Relaxed structures: P21/m Bi2In4S9(001) on F-43m GaSb(110)

2 cells of Bi2In4S9(001) on 3 of GaSb(110), with [010] along [1-1-2]; the film is strained by −4.7% and −4.9% in the plane and +4.6% along its normal. The learned potential PET-MAD placed the film on the substrate, for up to three pairs of terminations. DFT then relaxed up to 6 Å on each side of the interface, with the rest of the substrate held and the rest of the film rigid, and the same atoms of each slab alone.

The strained slab of P21/m Bi2In4S9(001) alone (16 Bi, 32 In and 72 S atoms), relaxed in r2SCAN+rVV10:
120
Lattice="4.3202 6.1097 0 -8.6404 6.1097 0 0 0 46.08" pbc="T T F"
S -6.322 8.132 6.727
S -4.162 11.186 6.728
Bi -2.966 4.18 7.244
Bi -0.806 7.235 7.245
S -3.353 6.819 7.545
S -1.193 9.874 7.545
In 0.338 1.156 7.712
In 2.498 4.211 7.711
S -0.056 4.518 7.907
S 2.104 7.572 7.906
S -2.864 4.182 9.803
S -0.703 7.237 9.804
S 0.326 1.869 10.224
S 2.486 4.924 10.224
In -3.338 6.77 10.207
In -1.178 9.825 10.207
S -5.786 6.201 10.275
S -3.626 9.256 10.275
Bi -0.088 4.47 10.548
Bi 2.072 7.525 10.548
In -6.761 6.884 12.407
In -4.601 9.938 12.407
S -2.47 6.148 12.516
S -0.31 9.203 12.516
S 1.878 3.068 13.255
S 4.038 6.123 13.255
S -1.449 3.156 14.2
In -3.541 4.612 14.207
S 0.712 6.211 14.2
In -1.381 7.667 14.207
S -5.583 6.081 14.558
S -3.423 9.136 14.558
In -5.633 8.391 15.671
In -3.473 11.446 15.671
Bi -0.187 4.569 16.085
Bi 1.973 7.624 16.085
S -2.337 6.045 16.169
S -0.177 9.1 16.169
S 0.688 1.615 16.61
S 2.849 4.67 16.61
S -4.713 7.755 18.023
S -2.553 10.81 18.023
S -1.689 3.324 18.464
S 0.471 6.379 18.464
Bi -3.84 4.812 18.554
Bi -1.68 7.866 18.554
In -7.032 7.093 18.959
In -4.872 10.148 18.959
S 1.566 3.292 20.085
S 3.726 6.347 20.085
In -0.478 4.755 20.428
S -2.568 6.213 20.435
In 1.683 7.81 20.428
S -0.408 9.267 20.435
S -5.906 6.309 21.37
S -3.746 9.364 21.37
S -1.561 3.23 22.123
S 0.599 6.285 22.123
In -5.894 8.592 22.24
In -3.734 11.646 22.24
Bi -3.885 4.845 24.005
Bi -1.725 7.9 24.005
In -0.693 2.599 24.422
S 1.763 3.153 24.364
In 1.467 5.653 24.422
S 3.923 6.208 24.364
S -4.286 7.421 24.442
S -2.126 10.476 24.442
S -1.115 5.198 24.919
S 1.045 8.253 24.919
S -3.865 4.848 26.674
S -1.705 7.903 26.674
S -0.697 2.622 27.135
S 1.464 5.677 27.135
S -6.74 6.89 27.213
In -4.282 7.442 27.157
S -4.58 9.945 27.213
In -2.122 10.497 27.157
Bi -1.095 5.191 27.587
Bi 1.065 8.246 27.587
In 0.935 1.441 29.349
In 3.095 4.496 29.349
S -3.414 6.815 29.458
S -1.254 9.87 29.458
S 0.934 3.735 30.198
S 3.094 6.79 30.198
S -2.393 3.824 31.143
In -4.485 5.279 31.149
S -0.233 6.879 31.143
In -2.325 8.334 31.149
S -6.527 6.749 31.5
S -4.367 9.804 31.5
In 2.063 2.949 32.613
In 4.223 6.004 32.613
Bi -1.131 5.237 33.027
Bi 1.029 8.291 33.027
S -3.282 6.713 33.111
S -1.121 9.768 33.111
S -0.256 2.283 33.553
S 1.904 5.338 33.553
S -5.612 8.447 35.066
S -3.452 11.502 35.066
S -2.671 3.978 35.37
S -0.511 7.033 35.37
Bi -4.762 5.417 35.512
Bi -2.602 8.472 35.512
In 0.705 1.711 35.88
In 2.865 4.766 35.88
S 0.426 4.119 36.514
S 2.586 7.174 36.514
S -3.521 6.781 37.453
S -1.361 9.836 37.453
In -1.821 4.915 37.632
In 0.339 7.969 37.632
In -0.848 1.064 38.882
In 1.312 4.119 38.882
S -7.152 7.773 38.899
S -4.992 10.827 38.899
S -2.406 3.013 39.309
S -0.246 6.068 39.309

The interface (16 Bi, 33 Ga, 32 In, 72 S and 33 Sb atoms), relaxed in r2SCAN+rVV10:
186
Lattice="4.3202 6.1097 0 -8.6404 6.1097 0 0 0 71.68" pbc="T T F"
Sb -2.166 1.736 7.654
Sb -6.486 7.846 7.654
Sb -2.166 7.846 7.654
Ga -0.007 0.458 8.434
Ga -4.328 6.568 8.434
Ga -0.007 6.568 8.434
Ga -2.155 3.026 9.991
Ga -6.476 9.136 9.991
Ga -2.156 9.136 9.991
Sb -4.317 4.568 10.119
Sb 0.003 4.568 10.119
Sb -4.317 10.677 10.119
Sb -2.157 1.552 12.226
Sb -6.477 7.662 12.226
Sb -2.157 7.662 12.226
Ga 0.003 0.015 12.262
Ga -4.317 6.124 12.262
Ga 0.003 6.124 12.262
Ga -2.16 3.055 14.408
Ga 2.16 3.055 14.408
Sb -4.32 4.582 14.408
Sb 0 4.582 14.408
Ga -2.16 9.165 14.408
Sb -4.32 10.692 14.408
Ga 0 0 16.568
Sb -2.16 1.527 16.568
Ga -4.32 6.11 16.568
Ga 0 6.11 16.568
Sb -6.48 7.637 16.568
Sb -2.16 7.637 16.568
Ga -2.16 3.055 18.728
Ga 2.16 3.055 18.728
Sb -4.32 4.582 18.728
Sb 0 4.582 18.728
Ga -2.16 9.165 18.728
Sb -4.32 10.692 18.728
Ga 0 0 20.888
Sb -2.16 1.527 20.888
Ga -4.32 6.11 20.888
Ga 0 6.11 20.888
Sb -6.48 7.637 20.888
Sb -2.16 7.637 20.888
Ga -2.16 3.055 23.048
Ga 2.16 3.055 23.048
Sb -4.32 4.582 23.048
Sb 0 4.582 23.048
Ga -2.16 9.165 23.048
Sb -4.32 10.692 23.048
Ga -4.309 6.145 25.159
Ga -0.02 6.059 25.244
Sb -6.465 7.646 25.207
Sb 2.15 7.569 25.156
Sb -2.155 7.663 25.212
Ga -4.307 12.201 25.263
Sb -4.273 4.548 27.236
Ga -2.232 9.389 27.234
Ga -2.202 2.951 27.292
Sb 0.01 4.396 27.32
Ga -6.381 9.101 27.405
Sb -4.385 10.852 27.566
Sb -2.092 7.553 29.068
Ga -4.303 6.083 29.333
Ga -0.067 5.856 29.474
Sb 1.962 7.598 29.481
Sb -6.296 7.719 29.633
Ga 0.032 0.382 29.753
S -3.801 5.261 31.442
S -1.792 8.386 31.372
In -3.459 2.712 31.77
In -1.067 5.6 31.917
S -0.059 0.133 32.084
S 1.814 3.67 32.235
Bi -4.749 8.216 32.631
Bi -6.518 4.864 33.021
S -1.658 3.617 33.395
S 0.554 6.889 33.452
In 0.435 2.272 33.932
In 2.549 5.32 34.034
S -6.092 6.983 34.498
S -3.992 9.898 34.576
S -2.78 6.795 34.916
S -4.961 3.812 35.133
S -0.804 0.874 35.606
S 1.093 4.04 35.613
In -2.68 4.514 35.679
In -0.638 7.548 35.714
Bi -7.064 5.251 37.575
Bi -4.904 8.306 37.575
S -1.901 3.902 37.935
S 0.259 6.957 37.935
In -1.605 1.401 37.993
In 0.555 4.456 37.993
S -4.502 5.731 38.012
S -2.342 8.786 38.012
S 0.986 1.87 38.489
S 3.146 4.925 38.489
S -7.068 5.271 40.244
S -4.908 8.325 40.244
S -1.582 1.406 40.706
S 0.578 4.461 40.706
In -4.483 5.742 40.727
In -2.323 8.797 40.727
S -4.185 3.241 40.783
S -2.024 6.296 40.783
Bi 0.973 1.887 41.157
Bi 3.133 4.942 41.157
In -3.239 2.551 42.919
In -1.079 5.606 42.919
S -5.364 6.351 43.028
S -3.203 9.406 43.028
S -1.076 3.314 43.768
S 1.084 6.369 43.768
S 0.116 0.207 44.713
S 2.277 3.262 44.713
In -6.454 4.83 44.719
In -4.294 7.885 44.719
S -4.388 3.394 45.07
S -2.228 6.449 45.07
In -2.194 4.117 46.184
In -0.034 7.172 46.184
Bi 1.028 1.868 46.597
Bi 3.188 4.923 46.597
S -5.504 6.442 46.681
S -3.344 9.497 46.681
S -2.049 1.708 47.123
S 0.111 4.763 47.123
S -3.1 4.772 48.535
S -0.94 7.827 48.535
S -8.286 6.146 48.977
S -6.126 9.201 48.977
Bi -6.167 4.614 49.066
Bi -4.006 7.669 49.066
In -2.951 2.365 49.471
In -0.791 5.42 49.471
S -0.761 3.095 50.598
S 1.399 6.15 50.598
S -5.269 6.28 50.947
In -7.34 7.766 50.941
S -3.109 9.335 50.947
In -5.18 10.82 50.941
S -4.066 3.166 51.883
S -1.905 6.221 51.883
S -8.417 6.235 52.636
S -6.257 9.29 52.636
In -1.918 3.938 52.753
In 0.242 6.993 52.753
Bi -6.12 4.583 54.517
Bi -3.959 7.638 54.517
In -0.661 0.733 54.935
S -0.957 3.234 54.877
In 1.499 3.788 54.935
S 1.203 6.289 54.877
S -3.558 5.063 54.955
S -1.398 8.118 54.955
S -6.71 7.312 55.431
S -4.55 10.367 55.431
S -6.124 4.603 57.186
S -3.964 7.658 57.186
S -0.638 0.738 57.648
S 1.522 3.793 57.648
S -3.24 2.573 57.726
In -3.539 5.075 57.67
S -1.08 5.628 57.726
In -1.379 8.129 57.67
Bi -6.724 7.329 58.099
Bi -4.564 10.384 58.099
In -3.003 2.397 60.217
In -0.843 5.452 60.217
S -3.663 5.168 60.284
S -1.503 8.223 60.284
S -0.571 2.969 60.673
S -7.4 5.518 60.707
S 1.589 6.024 60.673
S -5.24 8.572 60.707
In -5.53 4.195 61.981
In -3.37 7.25 61.981
Bi -7.033 7.553 62.42
Bi -4.872 10.607 62.42
S -3.567 2.802 62.952
S -1.407 5.857 62.952
In -1.078 3.333 63.163
In 1.082 6.388 63.163
S -5.113 6.191 63.556
S -2.953 9.246 63.556
S -0.888 0.904 64.043
S 1.272 3.959 64.043

The strained slab of P21/m Bi2In4S9(001) alone (16 Bi, 32 In and 72 S atoms), relaxed in r2SCAN+rVV10:
120
Lattice="4.3202 6.1097 0 -8.6404 6.1097 0 0 0 46.08" pbc="T T F"
S -4.27 5.564 6.816
S -2.107 8.617 6.814
S -0.048 0.288 7.31
S 2.113 3.344 7.31
In -4.091 3.148 7.687
In -1.932 6.202 7.687
S -1.606 3.681 7.929
S 0.554 6.736 7.934
Bi -6.769 5.039 8.46
Bi -4.609 8.095 8.46
In 0.356 2.295 8.874
In 2.516 5.35 8.875
S -4.62 3.52 10.18
S -2.46 6.574 10.18
S -6.413 7.08 10.156
S -4.254 10.135 10.158
S -1.504 1.321 10.582
S 0.655 4.374 10.582
In -2.186 4.089 10.655
In -0.027 7.145 10.655
Bi -7.095 5.261 12.787
Bi -4.935 8.315 12.787
S -1.933 3.911 13.146
S 0.227 6.966 13.146
In -1.637 1.411 13.204
In 0.523 4.465 13.204
S -4.534 5.74 13.224
S -2.373 8.795 13.224
S 0.954 1.879 13.701
S 3.114 4.934 13.701
S -7.1 5.28 15.456
S -4.939 8.335 15.456
S -1.614 1.415 15.917
S 0.546 4.47 15.917
In -4.515 5.752 15.939
In -2.355 8.807 15.939
S -4.216 3.25 15.995
S -2.056 6.305 15.995
Bi 0.941 1.897 16.369
Bi 3.101 4.951 16.369
In -3.271 2.56 18.131
In -1.111 5.615 18.131
S -5.395 6.361 18.24
S -3.235 9.416 18.24
S -1.108 3.324 18.98
S 1.052 6.379 18.98
S 0.085 0.217 19.924
S 2.245 3.272 19.924
In -6.486 4.839 19.931
In -4.326 7.894 19.931
S -4.42 3.404 20.282
S -2.26 6.458 20.282
In -2.225 4.126 21.395
In -0.065 7.181 21.395
Bi 0.996 1.877 21.809
Bi 3.156 4.932 21.809
S -5.536 6.452 21.892
S -3.376 9.506 21.892
S -2.081 1.718 22.335
S 0.079 4.773 22.335
S -3.132 4.782 23.747
S -0.972 7.837 23.747
S -8.318 6.155 24.188
S -6.158 9.21 24.188
Bi -6.198 4.624 24.278
Bi -4.038 7.679 24.278
In -2.983 2.375 24.683
In -0.822 5.43 24.683
S -0.792 3.104 25.809
S 1.368 6.159 25.809
S -5.301 6.289 26.159
In -7.372 7.775 26.152
S -3.141 9.344 26.159
In -5.212 10.83 26.152
S -4.097 3.175 27.094
S -1.937 6.23 27.094
S -8.449 6.245 27.847
S -6.289 9.3 27.847
In -1.95 3.947 27.964
In 0.211 7.002 27.964
Bi -6.151 4.593 29.729
Bi -3.991 7.648 29.729
In -0.693 0.743 30.146
S -0.989 3.244 30.088
In 1.467 3.798 30.146
S 1.172 6.298 30.088
S -3.589 5.073 30.166
S -1.429 8.127 30.166
S -6.742 7.321 30.643
S -4.582 10.376 30.643
S -6.155 4.612 32.398
S -3.995 7.667 32.398
S -0.67 0.748 32.859
S -3.272 2.582 32.937
S 1.49 3.803 32.859
In -3.571 5.084 32.881
S -1.112 5.637 32.937
In -1.411 8.139 32.881
Bi -6.755 7.338 33.311
Bi -4.595 10.393 33.311
In -3.035 2.407 35.428
In -0.875 5.461 35.428
S -3.695 5.178 35.495
S -1.534 8.233 35.495
S -0.603 2.979 35.884
S -7.432 5.527 35.919
S 1.558 6.034 35.884
S -5.271 8.582 35.919
In -5.562 4.205 37.192
In -3.402 7.26 37.192
Bi -7.064 7.562 37.631
Bi -4.904 10.617 37.631
S -3.599 2.811 38.163
S -1.438 5.866 38.163
In -1.11 3.342 38.374
In 1.05 6.397 38.374
S -5.144 6.2 38.768
S -2.984 9.255 38.768
S -0.92 0.914 39.255
S 1.24 3.969 39.255

The interface (16 Bi, 33 Ga, 32 In, 72 S and 33 Sb atoms), relaxed in r2SCAN+rVV10:
186
Lattice="4.3202 6.1097 0 -8.6404 6.1097 0 0 0 76.8" pbc="T T F"
Sb -2.166 1.736 7.135
Sb -6.486 7.846 7.135
Sb -2.166 7.846 7.135
Ga -0.007 0.458 7.915
Ga -4.328 6.568 7.915
Ga -0.007 6.568 7.915
Ga -2.155 3.026 9.473
Ga -6.476 9.136 9.473
Ga -2.156 9.136 9.473
Sb -4.317 4.568 9.601
Sb 0.003 4.568 9.601
Sb -4.317 10.677 9.601
Ga 0.003 0.015 11.744
Sb -2.157 1.552 11.708
Ga -4.317 6.124 11.744
Ga 0.003 6.124 11.744
Sb -6.477 7.662 11.708
Sb -2.157 7.662 11.708
Ga -2.16 3.055 13.889
Ga 2.16 3.055 13.889
Sb -4.32 4.582 13.889
Sb 0 4.582 13.889
Ga -2.16 9.165 13.889
Sb -4.32 10.692 13.889
Ga 0 0 16.049
Sb -2.16 1.527 16.049
Ga -4.32 6.11 16.049
Ga 0 6.11 16.049
Sb -6.48 7.637 16.049
Sb -2.16 7.637 16.049
Ga -2.16 3.055 18.209
Ga 2.16 3.055 18.209
Sb -4.32 4.582 18.209
Sb 0 4.582 18.209
Ga -2.16 9.165 18.209
Sb -4.32 10.692 18.209
Ga 0 0 20.37
Sb -2.16 1.527 20.37
Ga -4.32 6.11 20.37
Ga 0 6.11 20.37
Sb -6.48 7.637 20.37
Sb -2.16 7.637 20.37
Ga -2.16 3.055 22.53
Ga 2.16 3.055 22.53
Sb -4.32 4.582 22.53
Sb 0 4.582 22.53
Ga -2.16 9.165 22.53
Sb -4.32 10.692 22.53
Ga -4.334 6.122 24.679
Ga -0.007 6.092 24.707
Sb -2.154 7.637 24.705
Sb 2.155 7.621 24.658
Sb -6.494 7.66 24.714
Ga -4.316 12.213 24.675
Ga -2.163 3.057 26.777
Sb -4.345 4.553 26.823
Sb -4.307 10.595 26.788
Ga 2.11 3.037 26.921
Sb -0.025 4.602 26.904
Ga -2.151 9.053 26.949
Ga 0.021 0.407 28.402
Ga -4.258 6.526 28.552
Sb -2.169 1.687 29.022
Ga -0.1 6.277 28.982
Sb -6.471 7.789 29.23
Sb -2.176 7.891 29.341
S -0.297 5.293 31.277
Bi -0.308 2.657 31.699
Bi 2.2 5.765 31.95
S -2.731 2.095 32.502
S 0.423 2.427 34.148
S 2.558 5.24 34.351
In -1.956 1.677 35.187
S -2.344 4.23 35.302
S -0.187 7.219 35.297
In 0.17 4.705 35.431
S -0.987 0.942 37.373
S 1.27 3.902 37.442
In -3.163 4.751 37.523
In -0.989 7.792 37.515
S -5.36 4.004 38.23
S -3.193 7.07 38.248
In 0.102 2.417 39.136
In 2.286 5.508 39.116
S -6.46 7.09 39.194
S -4.295 10.16 39.191
S -1.943 3.894 39.556
S 0.218 6.941 39.558
In -4.199 3.193 40.641
In -2.039 6.248 40.641
S -0.903 0.847 41.138
S 1.257 3.902 41.138
Bi -7.393 5.48 41.054
Bi -5.233 8.535 41.054
S -4.358 5.581 41.58
S -2.198 8.636 41.58
S -3.279 2.557 42.992
S -1.119 5.612 42.992
S -6.736 7.29 43.434
S -4.575 10.345 43.434
Bi -0.245 2.668 43.523
Bi 1.915 5.723 43.523
In -3.438 4.95 43.928
In -1.278 8.005 43.928
S -5.64 4.203 45.055
S -3.48 7.258 45.055
S -1.134 1.014 45.404
S 1.026 4.069 45.404
In -7.684 5.666 45.397
In -5.524 8.721 45.397
S -2.312 4.166 46.34
S -0.152 7.221 46.34
S -6.607 7.196 47.092
S -4.447 10.251 47.092
In -4.46 3.393 47.21
In -2.3 6.448 47.21
Bi -0.29 2.702 48.974
Bi 1.87 5.757 48.974
S -5.444 4.065 49.334
S -3.283 7.12 49.334
S -2.852 2.222 49.411
S -0.692 5.277 49.411
In -5.74 6.565 49.392
In -3.58 9.62 49.392
S -8.322 6.109 49.888
S -6.162 9.164 49.888
S -0.27 2.705 51.643
S 1.89 5.759 51.643
In -2.848 2.244 52.126
In -0.687 5.299 52.126
S -5.743 6.588 52.105
S -3.583 9.643 52.105
S -3.146 4.747 52.182
S -0.985 7.801 52.182
Bi -8.301 6.103 52.556
Bi -6.141 9.158 52.556
In -4.111 5.408 54.318
In -1.951 8.463 54.318
S -1.98 1.617 54.427
S 0.18 4.672 54.427
S -6.272 4.647 55.167
S -4.112 7.702 55.167
In -0.891 3.136 56.118
In 1.269 6.191 56.118
S -7.439 7.79 56.112
S -5.279 10.845 56.112
S -2.933 4.606 56.469
S -0.773 7.66 56.469
In -5.143 3.861 57.583
In -2.983 6.916 57.583
Bi -8.337 6.148 57.996
Bi -6.177 9.203 57.996
S -1.848 1.515 58.08
S 0.313 4.569 58.08
S -5.302 6.249 58.522
S -3.142 9.304 58.522
S -4.223 3.225 59.934
S -2.063 6.279 59.934
S 0.961 1.848 60.376
S 3.121 4.903 60.376
Bi -1.19 3.336 60.465
Bi 0.97 6.391 60.465
In -4.382 5.618 60.87
In -2.222 8.673 60.87
S -6.584 4.871 61.997
S -4.424 7.926 61.997
S -2.087 1.688 62.316
S 0.073 4.743 62.316
In -0.011 0.238 62.374
In 2.149 3.293 62.374
S -3.171 4.76 63.273
S -1.011 7.815 63.273
In -5.351 4.01 64.029
In -3.191 7.065 64.029
S 1.021 1.797 64.09
S 3.181 4.851 64.09
S -6.206 4.608 66.211
In -6.571 7.159 66.193
S -4.046 7.663 66.211
In -4.411 10.214 66.193
S -0.263 0.41 67.289
S 1.898 3.465 67.289
S -5.738 6.572 69.365
S -3.578 9.627 69.365
Bi -8.213 6.031 69.664
Bi -6.053 9.086 69.664

The strained slab of P21/m Bi2In4S9(001) alone (16 Bi, 32 In and 72 S atoms), relaxed in r2SCAN+rVV10:
120
Lattice="4.3202 6.1097 0 -8.6404 6.1097 0 0 0 51.2" pbc="T T F"
Bi -0.325 2.734 6.707
Bi 1.835 5.789 6.706
S -2.808 2.198 6.938
S -0.647 5.253 6.937
S 0.352 2.256 9.073
S 2.512 5.312 9.073
S -2.348 4.164 10.141
S -0.188 7.218 10.141
In -1.986 1.617 10.183
In 0.176 4.671 10.183
S -0.915 0.853 12.256
S 1.248 3.906 12.256
In -3.164 4.739 12.358
In -1.004 7.793 12.358
S -5.365 4.004 13.073
S -3.206 7.059 13.073
In 0.112 2.415 13.982
In 2.272 5.469 13.982
S -6.456 7.081 14.037
S -4.296 10.136 14.037
S -1.946 3.877 14.39
S 0.215 6.932 14.39
In -4.197 3.177 15.484
In -2.037 6.232 15.484
Bi -7.391 5.464 15.898
Bi -5.231 8.519 15.898
S -0.901 0.831 15.981
S 1.259 3.886 15.981
S -4.356 5.565 16.423
S -2.195 8.62 16.423
S -3.277 2.541 17.836
S -1.117 5.596 17.836
S -6.733 7.274 18.277
S -4.573 10.329 18.277
Bi -0.243 2.652 18.367
Bi 1.917 5.707 18.367
In -3.435 4.934 18.772
In -1.275 7.989 18.772
S -5.638 4.187 19.898
S -3.478 7.242 19.898
S -1.132 0.998 20.248
S 1.028 4.053 20.248
In -7.681 5.65 20.241
In -5.521 8.705 20.241
S -2.309 4.15 21.183
S -0.149 7.205 21.183
S -6.605 7.18 21.936
S -4.445 10.235 21.936
In -4.457 3.377 22.053
In -2.297 6.432 22.053
Bi -0.288 2.686 23.818
Bi 1.872 5.741 23.818
S -5.441 4.049 24.177
In -5.737 6.549 24.235
S -3.281 7.104 24.177
In -3.577 9.604 24.235
S -2.85 2.206 24.255
S -0.69 5.261 24.255
S -8.319 6.093 24.732
S -6.159 9.148 24.732
S -0.268 2.688 26.487
S 1.892 5.743 26.487
S -5.741 6.572 26.948
S -3.58 9.627 26.948
In -2.845 2.228 26.97
S -3.143 4.73 27.026
In -0.685 5.282 26.97
S -0.983 7.785 27.026
Bi -8.299 6.087 27.4
Bi -6.139 9.141 27.4
In -4.109 5.392 29.162
In -1.949 8.447 29.162
S -1.977 1.601 29.271
S 0.183 4.656 29.271
S -6.27 4.631 30.011
S -4.11 7.686 30.011
In -0.889 3.12 30.962
In 1.272 6.175 30.962
S -7.437 7.774 30.956
S -5.277 10.829 30.956
S -2.931 4.589 31.313
S -0.771 7.644 31.313
In -5.141 3.845 32.426
In -2.981 6.9 32.426
Bi -8.335 6.132 32.84
Bi -6.175 9.187 32.84
S -1.845 1.498 32.924
S 0.315 4.553 32.924
S -5.3 6.233 33.366
S -3.14 9.288 33.366
S -4.221 3.208 34.778
S -2.061 6.263 34.778
S 0.963 1.832 35.219
S 3.123 4.887 35.219
Bi -1.187 3.32 35.309
Bi 0.973 6.375 35.309
In -4.38 5.602 35.714
In -2.22 8.656 35.714
S -6.582 4.855 36.84
S -4.422 7.91 36.84
In -0.009 0.222 37.218
S -2.084 1.672 37.16
In 2.151 3.277 37.218
S 0.076 4.726 37.16
S -3.169 4.744 38.116
S -1.009 7.799 38.116
S 1.023 1.78 38.933
In -5.349 3.994 38.873
S 3.183 4.835 38.933
In -3.189 7.049 38.873
In -6.569 7.143 41.037
In -4.409 10.198 41.037
S -6.203 4.592 41.054
S -4.043 7.647 41.054
S -0.26 0.394 42.133
S 1.9 3.449 42.133
S -5.736 6.556 44.208
S -3.576 9.611 44.208
Bi -8.21 6.015 44.507
Bi -6.05 9.07 44.507
